Relaxed surfaces of Ni3Al2Si3 (P4/nmm)

Miller indices refer to the conventional cell with roughly a = 3.9 Å, c = 13.5 Å. A slab's termination, or an adsorbate's site, needn't be the most stable one. Unless it was free, the lattice is the bulk crystal's, which may come from another functional.

A (100) slab (12 Al, 18 Ni and 18 Si atoms), relaxed in r2SCAN:
48
Lattice="3.9186 0 0 0 13.4795 0 0 0 23.7765" pbc="T T F"
Al 0 1.408 6.805
Al 0 11.987 6.827
Ni 1.959 0.054 7.028
Ni 1.959 2.899 7.007
Si 0 9.343 7.019
Si 0 4.166 7.082
Si 0 6.654 7.077
Ni 1.959 7.953 7.1
Al 1.959 1.456 8.891
Si 1.959 4.113 8.912
Si 1.959 6.697 8.945
Si 1.959 9.361 8.88
Al 1.959 11.996 8.865
Ni 0 13.395 8.927
Ni 0 10.578 8.997
Ni 0 5.433 9.113
Ni 1.959 0.07 10.888
Al 0 1.456 10.882
Ni 1.959 2.896 10.881
Ni 1.959 8.022 10.854
Si 0 9.363 10.924
Al 0 12.02 10.905
Si 0 4.098 10.988
Si 0 6.744 10.965
Si 1.959 6.735 12.811
Si 1.959 9.381 12.789
Al 1.959 1.46 12.872
Si 1.959 4.116 12.853
Ni 0 5.457 12.922
Ni 0 10.584 12.896
Al 1.959 12.024 12.894
Ni 0 13.41 12.889
Ni 1.959 8.046 14.664
Ni 1.959 0.084 14.85
Ni 1.959 2.902 14.78
Si 0 6.783 14.831
Al 0 1.484 14.912
Si 0 4.118 14.896
Si 0 9.366 14.865
Al 0 12.023 14.885
Ni 0 5.526 16.677
Si 1.959 6.825 16.7
Si 1.959 9.314 16.695
Ni 0 13.426 16.748
Si 1.959 4.136 16.758
Ni 0 10.58 16.77
Al 1.959 1.493 16.95
Al 1.959 12.071 16.972

A (102) slab (16 Al, 24 Ni and 24 Si atoms), relaxed in r2SCAN:
64
Lattice="3.9186 0 0 0 15.5922 0 0 0 27.3193" pbc="T T F"
Al 0 10.462 6.966
Si 1.959 7.057 7.528
Ni 1.959 11.666 7.815
Si 0 3.803 7.935
Ni 0 8.135 7.974
Si 1.959 0.602 8.288
Al 0 12.937 8.262
Ni 1.959 4.929 8.439
Al 1.959 9.407 8.577
Ni 0 1.731 8.885
Si 0 6.096 9.049
Ni 1.959 14.118 9.114
Ni 0 10.584 9.412
Si 1.959 2.857 9.46
Si 0 15.159 9.775
Al 1.959 11.923 10.119
Al 0 8.387 10.347
Si 1.959 5.111 10.773
Ni 1.959 9.732 11.128
Si 0 1.869 11.163
Ni 0 6.154 11.373
Si 1.959 14.233 11.432
Ni 1.959 2.981 11.801
Al 0 10.951 11.845
Al 1.959 7.419 12.082
Ni 0 15.372 12.163
Si 0 4.14 12.474
Ni 1.959 12.222 12.543
Si 1.959 0.892 12.827
Ni 0 8.647 12.757
Si 0 13.247 13.175
Al 1.959 9.966 13.533
Al 0 6.447 13.786
Si 1.959 3.165 14.144
Si 0 15.52 14.492
Ni 1.959 7.765 14.562
Ni 0 4.191 14.776
Si 1.959 12.273 14.845
Ni 1.959 1.04 15.156
Al 0 8.993 15.237
Al 1.959 5.462 15.474
Ni 0 13.432 15.518
Si 0 2.179 15.887
Ni 1.959 10.259 15.947
Ni 0 6.68 16.191
Si 1.959 14.544 16.156
Si 0 11.301 16.546
Al 1.959 8.025 16.972
Al 0 4.489 17.2
Si 1.959 1.253 17.545
Ni 1.959 5.828 17.908
Si 0 13.555 17.86
Ni 0 2.295 18.205
Si 1.959 10.316 18.27
Ni 1.959 14.681 18.434
Al 0 7.006 18.742
Ni 0 11.483 18.88
Si 0 0.218 19.032
Al 1.959 3.476 19.058
Ni 1.959 8.277 19.346
Si 1.959 12.61 19.384
Ni 0 4.746 19.505
Si 0 9.355 19.791
Al 1.959 5.95 20.353

A (101) slab (12 Al, 18 Ni and 18 Si atoms), relaxed in r2SCAN:
48
Lattice="3.9186 0 0 0 14.0375 0 0 0 25.6961" pbc="T T F"
Si 1.959 8.516 7.24
Ni 0 9.69 7.38
Al 1.959 11.17 7.58
Ni 0 12.361 8.2
Si 0 5.412 8.333
Al 1.959 13.872 8.408
Ni 1.959 6.638 8.588
Si 0 7.92 8.835
Si 1.959 2.282 9.318
Al 0 10.482 9.584
Ni 0 3.597 9.716
Si 1.959 4.808 10.01
Ni 1.959 11.961 10.055
Al 0 13.309 10.384
Si 1.959 7.345 10.799
Ni 1.959 0.597 10.897
Ni 0 8.524 11.074
Si 0 1.783 11.151
Al 1.959 9.911 11.47
Si 0 4.278 11.911
Ni 0 11.247 11.874
Ni 1.959 5.504 12.272
Al 1.959 12.71 12.328
Si 0 6.8 12.607
Si 1.959 1.221 13.089
Ni 0 2.517 13.424
Al 0 9.349 13.368
Si 1.959 3.743 13.785
Ni 1.959 10.812 13.822
Al 0 12.148 14.226
Si 1.959 6.239 14.545
Ni 1.959 13.534 14.622
Ni 0 7.424 14.799
Si 0 0.676 14.898
Al 1.959 8.75 15.312
Ni 0 10.098 15.641
Si 0 3.213 15.686
Ni 1.959 4.424 15.98
Al 1.959 11.576 16.112
Si 0 5.739 16.378
Si 1.959 0.101 16.861
Ni 0 1.383 17.108
Al 0 8.186 17.288
Si 1.959 2.609 17.363
Ni 1.959 9.697 17.496
Al 0 10.889 18.116
Ni 1.959 12.369 18.316
Si 0 13.543 18.456

A (115) slab (24 Al, 36 Ni and 36 Si atoms), relaxed in r2SCAN:
96
Lattice="5.5417 0 0 2.7709 19.3297 0 0 0 23.9889" pbc="T T F"
Al 2.792 8.383 6.86
Al 5.521 8.383 6.861
Ni 4.155 6.215 7.003
Ni 6.928 10.345 6.988
Al 2.712 12.442 7.026
Al 5.601 12.441 7.026
Ni 4.156 10.504 7.08
Si 2.83 4.288 7.197
Si 5.482 4.288 7.198
Si 0.143 0.512 7.334
Si 2.628 0.512 7.334
Ni 4.156 2.329 7.314
Ni 6.928 14.515 7.282
Si 2.941 16.23 7.305
Si 5.372 16.23 7.306
Ni 6.928 18.025 7.404
Al 2.767 6.314 8.892
Al 5.545 6.314 8.892
Ni 4.156 8.336 8.927
Ni 1.385 4.28 9.028
Ni 1.385 8.384 9.004
Al 2.77 10.415 8.981
Al 5.543 10.414 8.982
Si 2.762 2.426 9.14
Si 5.551 2.425 9.14
Ni 4.156 12.464 9.114
Si 2.772 14.293 9.062
Si 5.541 14.292 9.061
Si 2.755 18.018 9.233
Si 5.558 18.017 9.232
Ni 1.386 0.522 9.336
Ni 4.156 16.171 9.347
Ni 1.386 6.357 10.902
Si 2.768 12.276 10.934
Si 5.544 12.277 10.934
Ni 4.156 2.362 10.99
Al 2.773 4.375 10.993
Al 5.539 4.375 10.993
Ni 4.156 6.455 11
Al 2.766 8.43 10.979
Al 5.547 8.43 10.979
Ni 6.927 10.446 10.985
Ni 6.927 14.192 10.981
Si 2.755 16.069 11.133
Si 5.558 16.07 11.135
Ni 6.927 17.943 11.139
Si 2.78 0.525 11.173
Si 5.533 0.524 11.172
Si 2.78 10.331 12.817
Si 5.533 10.331 12.816
Ni 4.156 12.243 12.85
Si 2.787 14.117 12.855
Si 5.525 14.115 12.854
Ni 1.385 0.41 13.004
Al 2.766 2.426 13.01
Al 5.547 2.426 13.01
Ni 4.156 4.4 12.989
Al 2.773 6.481 12.996
Al 5.539 6.481 12.995
Ni 4.156 8.494 12.999
Ni 4.156 15.993 13.008
Ni 1.385 4.499 13.087
Si 2.774 17.909 13.055
Si 5.539 17.908 13.055
Ni 6.927 14.015 14.642
Ni 6.926 10.334 14.653
Si 2.761 8.43 14.849
Si 5.551 8.43 14.849
Si 2.786 12.168 14.756
Si 5.526 12.168 14.757
Si 2.77 15.893 14.927
Si 5.543 15.893 14.928
Ni 6.927 17.721 14.875
Al 2.77 0.441 15.007
Al 5.543 0.441 15.008
Ni 1.385 2.472 14.985
Ni 1.386 6.576 14.961
Ni 4.156 2.52 15.062
Al 2.767 4.541 15.097
Al 5.546 4.542 15.097
Ni 4.156 12.16 16.585
Ni 4.156 8.526 16.675
Si 2.628 10.344 16.655
Si 5.685 10.344 16.654
Si 2.6 13.955 16.684
Si 5.711 13.955 16.683
Ni 4.156 15.67 16.707
Si 2.831 6.567 16.791
Si 5.482 6.568 16.792
Ni 4.156 0.352 16.908
Ni 1.385 0.51 17.001
Ni 4.157 4.641 16.986
Al 2.83 17.744 16.963
Al 5.482 17.744 16.963
Al 2.792 2.472 17.128
Al 5.52 2.473 17.129

A (201) slab (24 Al, 36 Ni and 36 Si atoms), relaxed in r2SCAN:
96
Lattice="3.9186 0 0 0 27.2422 0 0 0 25.6135" pbc="T T F"
Si 0 6.793 7.145
Ni 1.959 7.992 7.275
Si 0 9.339 7.394
Al 0 11.966 7.592
Si 1.959 22.91 7.631
Ni 0 24.1 7.603
Al 1.959 25.589 7.589
Al 1.959 1.16 8.002
Ni 1.959 13.455 8.02
Al 0 14.817 8.009
Ni 0 26.87 8.011
Ni 1.959 16.251 8.436
Si 1.959 3.736 8.526
Ni 0 5.1 8.73
Si 0 17.481 8.7
Si 1.959 6.334 8.824
Si 0 19.919 9.048
Ni 1.959 21.229 9.214
Si 1.959 9.055 9.26
Si 0 22.541 9.282
Ni 0 10.249 9.526
Al 1.959 11.66 9.601
Al 0 25.217 9.663
Ni 0 13.021 9.882
Ni 1.959 26.753 9.908
Al 0 0.895 10.029
Al 1.959 14.546 10.082
Ni 1.959 2.284 10.329
Si 0 3.498 10.401
Si 1.959 17.166 10.502
Si 0 6.104 10.794
Ni 1.959 7.376 10.926
Ni 0 18.455 10.894
Si 1.959 19.723 10.943
Si 0 8.704 11.203
Si 1.959 22.287 11.308
Ni 0 23.487 11.413
Al 0 11.35 11.62
Al 1.959 24.932 11.608
Ni 1.959 12.866 11.837
Ni 0 26.329 11.816
Al 1.959 0.603 12.044
Al 0 14.244 12.043
Ni 1.959 15.672 12.27
Si 1.959 3.232 12.404
Ni 0 4.561 12.534
Si 0 16.846 12.553
Si 1.959 5.828 12.674
Si 0 19.442 12.939
Si 1.959 8.423 13.06
Ni 1.959 20.708 13.079
Si 0 22.037 13.21
Ni 0 9.597 13.344
Al 1.959 11.026 13.571
Al 0 24.667 13.57
Ni 0 12.404 13.776
Ni 1.959 26.183 13.797
Al 0 0.338 14.005
Al 1.959 13.919 13.994
Ni 1.959 1.782 14.201
Si 0 2.982 14.306
Si 1.959 16.566 14.411
Si 0 5.546 14.67
Ni 1.959 6.815 14.72
Ni 0 17.894 14.687
Si 1.959 19.165 14.82
Si 0 8.103 15.111
Si 1.959 21.771 15.213
Ni 0 22.985 15.285
Al 0 10.723 15.532
Al 1.959 24.375 15.584
Ni 1.959 12.248 15.731
Ni 0 25.759 15.706
Al 1.959 0.052 15.95
Al 0 13.61 16.013
Ni 1.959 15.02 16.088
Si 1.959 2.728 16.331
Ni 0 4.04 16.399
Si 0 16.214 16.354
Si 1.959 5.351 16.565
Si 0 18.936 16.79
Si 1.959 7.789 16.913
Ni 1.959 20.169 16.884
Si 0 21.533 17.087
Ni 0 9.018 17.178
Al 1.959 10.452 17.605
Ni 0 11.814 17.594
Al 0 24.11 17.611
Ni 1.959 25.641 17.602
Ni 1.959 1.169 18.011
Si 0 2.359 17.983
Al 1.959 13.303 18.022
Al 0 26.923 18.025
Si 1.959 15.931 18.22
Ni 0 17.278 18.338
Si 1.959 18.476 18.469

A (203) slab (24 Al, 36 Ni and 36 Si atoms), relaxed in r2SCAN:
96
Lattice="3.9186 0 0 0 29.4106 0 0 0 26.2662" pbc="T T F"
Si 1.959 7.826 7.257
Ni 0 8.97 7.537
Al 1.959 10.411 7.919
Si 0 4.612 7.968
Al 0 25.008 8.053
Ni 1.959 5.794 8.365
Si 1.959 1.459 8.68
Ni 0 11.515 8.679
Ni 1.959 26.314 8.742
Si 0 7.041 8.768
Si 1.959 21.707 8.976
Al 0 27.63 9.035
Ni 0 2.648 9.136
Al 1.959 12.983 9.08
Ni 0 22.821 9.303
Si 1.959 3.836 9.58
Si 0 18.513 9.715
Ni 1.959 28.895 9.733
Al 0 9.482 9.823
Al 1.959 24.156 9.762
Ni 1.959 19.693 10.112
Si 0 0.597 10.274
Si 1.959 15.309 10.306
Ni 1.959 10.885 10.472
Ni 0 25.424 10.459
Si 1.959 6.228 10.65
Si 0 20.905 10.593
Ni 0 16.556 10.872
Al 0 12.176 10.965
Al 1.959 26.835 11.005
Ni 0 7.357 11.065
Si 1.959 17.721 11.328
Si 0 3.044 11.387
Al 1.959 8.681 11.632
Ni 1.959 13.421 11.627
Al 0 23.343 11.627
Ni 1.959 4.226 11.892
Si 0 14.565 12.04
Si 1.959 29.277 12.029
Ni 0 9.95 12.189
Ni 1.959 24.768 12.271
Si 0 5.466 12.385
Si 1.959 20.13 12.4
Ni 0 1.085 12.611
Al 1.959 11.339 12.821
Al 0 26.072 12.832
Ni 0 21.236 12.895
Si 1.959 2.265 13.136
Si 0 16.965 13.131
Al 0 7.891 13.445
Al 1.959 22.568 13.434
Ni 1.959 27.405 13.371
Ni 1.959 18.144 13.656
Si 1.959 13.764 13.881
Si 0 28.511 13.867
Ni 0 23.872 13.995
Ni 1.959 9.28 14.077
Si 1.959 4.665 14.226
Si 0 19.363 14.238
Ni 0 15.003 14.374
Ni 0 5.809 14.639
Al 0 10.548 14.634
Al 1.959 25.297 14.639
Si 0 1.509 14.938
Si 1.959 16.185 14.879
Ni 1.959 11.872 15.202
Al 1.959 7.054 15.301
Al 0 21.805 15.261
Ni 1.959 2.674 15.394
Si 0 13.002 15.616
Si 1.959 27.735 15.673
Ni 0 8.345 15.794
Ni 1.959 23.216 15.807
Si 0 3.921 15.96
Si 1.959 18.633 15.993
Ni 0 28.947 16.154
Al 1.959 9.748 16.443
Ni 0 19.745 16.534
Al 0 24.484 16.504
Si 1.959 0.717 16.551
Si 0 15.393 16.686
Ni 1.959 25.819 16.963
Ni 1.959 16.582 17.13
Al 0 6.246 17.187
Al 1.959 21.01 17.231
Si 0 26.933 17.29
Si 1.959 12.189 17.498
Ni 0 22.326 17.524
Ni 1.959 7.714 17.588
Si 0 17.77 17.586
Ni 0 13.435 17.902
Al 1.959 23.632 18.213
Al 0 8.818 18.347
Si 1.959 14.618 18.298
Ni 1.959 10.26 18.729
Si 0 11.404 19.009

A (103) slab (16 Al, 24 Ni and 24 Si atoms), relaxed in r2SCAN:
64
Lattice="3.9186 0 0 0 17.8856 0 0 0 25.3308" pbc="T T F"
Al 0 1.074 7.129
Si 1.959 4.37 7.44
Ni 0 16.527 7.55
Si 0 7.58 7.716
Ni 1.959 2.189 7.943
Si 1.959 10.816 7.929
Al 0 14.147 7.899
Al 1.959 17.634 8.244
Ni 0 5.384 8.263
Ni 1.959 8.574 8.432
Ni 0 11.795 8.554
Si 0 3.118 8.737
Ni 1.959 15.307 8.901
Si 1.959 6.354 9.045
Si 0 9.602 9.258
Al 1.959 12.901 9.426
Al 0 16.407 9.878
Si 1.959 1.807 10.168
Ni 0 13.974 10.343
Si 0 5.067 10.53
Si 1.959 8.315 10.763
Ni 1.959 17.507 10.807
Al 0 11.618 10.959
Ni 0 2.812 11.091
Al 1.959 15.12 11.334
Ni 1.959 6.029 11.376
Ni 0 9.231 11.547
Si 0 0.52 11.612
Si 1.959 3.776 11.947
Ni 1.959 12.787 11.946
Si 0 7.049 12.256
Al 1.959 10.342 12.472
Al 0 13.839 12.859
Si 1.959 17.132 13.075
Si 0 2.52 13.384
Ni 0 11.394 13.385
Si 1.959 5.775 13.719
Ni 1.959 14.95 13.784
Ni 0 0.267 13.955
Al 0 9.061 13.996
Ni 1.959 3.483 14.24
Al 1.959 12.563 14.372
Ni 0 6.674 14.524
Si 0 15.866 14.568
Si 1.959 1.229 14.801
Ni 1.959 10.207 14.988
Si 0 4.488 15.163
Al 1.959 7.774 15.453
Al 0 11.28 15.905
Si 1.959 14.579 16.073
Si 0 17.827 16.286
Ni 0 8.874 16.429
Si 1.959 3.177 16.594
Ni 1.959 12.386 16.777
Ni 0 15.607 16.899
Ni 1.959 0.912 17.068
Al 0 6.547 17.087
Ni 0 4.107 17.388
Al 1.959 10.034 17.432
Si 0 13.365 17.401
Si 1.959 16.601 17.615
Ni 1.959 7.654 17.781
Si 0 1.925 17.89
Al 1.959 5.221 18.202

A (001) slab (8 Al, 12 Ni and 12 Si atoms), relaxed in RPBE with the first 18 atoms held:
32
Lattice="5.6475 0 0 0 5.6475 0 0 0 27.6264" pbc="T T F"
Si 0 0 10.893
Si 2.824 0 10.893
Si 0 2.824 10.893
Si 2.824 2.824 10.893
Ni 4.236 1.412 12.109
Ni 1.412 4.236 12.109
Al 0 0 13.589
Al 2.824 0 13.589
Al 0 2.824 13.589
Al 2.824 2.824 13.589
Ni 4.236 1.412 15.028
Ni 1.412 4.236 15.028
Ni 1.412 1.412 15.151
Ni 4.236 4.236 15.151
Al 0 0 16.59
Al 2.824 0 16.59
Al 0 2.824 16.59
Al 2.824 2.824 16.59
Ni 4.236 1.412 7.388
Si 0.113 2.937 8.193
Si 2.711 2.937 8.193
Si 0.113 5.534 8.193
Si 2.711 5.534 8.193
Ni 1.412 1.412 9.619
Ni 4.236 4.236 9.619
Ni 1.412 1.412 18.012
Ni 4.236 4.236 18.012
Si 2.91 0.086 19.331
Si 5.562 0.086 19.331
Si 2.91 2.738 19.331
Si 5.562 2.738 19.331
Ni 1.412 4.236 20.245

A (001) slab with CO added as an adsorbate (8 Al, 1 C, 12 Ni, 1 O and 12 Si atoms), relaxed in RPBE with the first 25 atoms held:
34
Lattice="5.6475 0 0 0 5.6475 0 0 0 27.6264" pbc="T T F"
Ni 1.412 4.236 6.132
Si 2.91 0.086 7.046
Si 5.562 0.086 7.046
Si 2.91 2.738 7.046
Si 5.562 2.738 7.046
Ni 1.412 1.412 8.364
Ni 4.236 4.236 8.364
Al 0 0 9.787
Al 2.824 0 9.787
Al 0 2.824 9.787
Al 2.824 2.824 9.787
Ni 1.412 1.412 11.226
Ni 4.236 4.236 11.226
Ni 4.236 1.412 11.348
Ni 1.412 4.236 11.348
Al 0 0 12.787
Al 2.824 0 12.787
Al 0 2.824 12.787
Al 2.824 2.824 12.787
Ni 4.236 1.412 14.267
Ni 1.412 4.236 14.267
Si 0 0 15.483
Si 2.824 0 15.483
Si 0 2.824 15.483
Si 2.824 2.824 15.483
Ni 1.412 1.413 16.764
Ni 4.236 4.237 16.778
Si 0.063 2.879 18.156
Si 2.761 2.879 18.156
Si 0.071 5.588 18.16
Si 2.753 5.588 18.16
Ni 4.236 1.407 19.198
C 4.236 1.394 21.011
O 4.236 1.383 22.165

A (001) slab with CO added as an adsorbate (8 Al, 1 C, 12 Ni, 1 O and 12 Si atoms), relaxed in RPBE with the first 25 atoms held:
34
Lattice="5.6475 0 0 0 5.6475 0 0 0 27.6264" pbc="T T F"
Ni 4.236 1.412 6.138
Si 0.113 2.937 6.943
Si 2.711 2.937 6.943
Si 0.113 5.534 6.943
Si 2.711 5.534 6.943
Ni 1.412 1.412 8.369
Ni 4.236 4.236 8.369
Si 0 0 9.643
Si 2.824 0 9.643
Si 0 2.824 9.643
Si 2.824 2.824 9.643
Ni 4.236 1.412 10.859
Ni 1.412 4.236 10.859
Al 0 0 12.339
Al 2.824 0 12.339
Al 0 2.824 12.339
Al 2.824 2.824 12.339
Ni 4.236 1.412 13.778
Ni 1.412 4.236 13.778
Ni 1.412 1.412 13.901
Ni 4.236 4.236 13.901
Al 0 0 15.34
Al 2.824 0 15.34
Al 0 2.824 15.34
Al 2.824 2.824 15.34
Ni 1.413 1.412 16.783
Ni 4.235 4.235 16.783
Si 2.825 0.001 18.057
Si 5.637 0.011 18.059
Si 2.816 2.832 18.054
Si 5.646 2.822 18.057
Ni 1.405 4.242 19.248
C 1.386 4.262 21.073
O 1.372 4.276 22.226
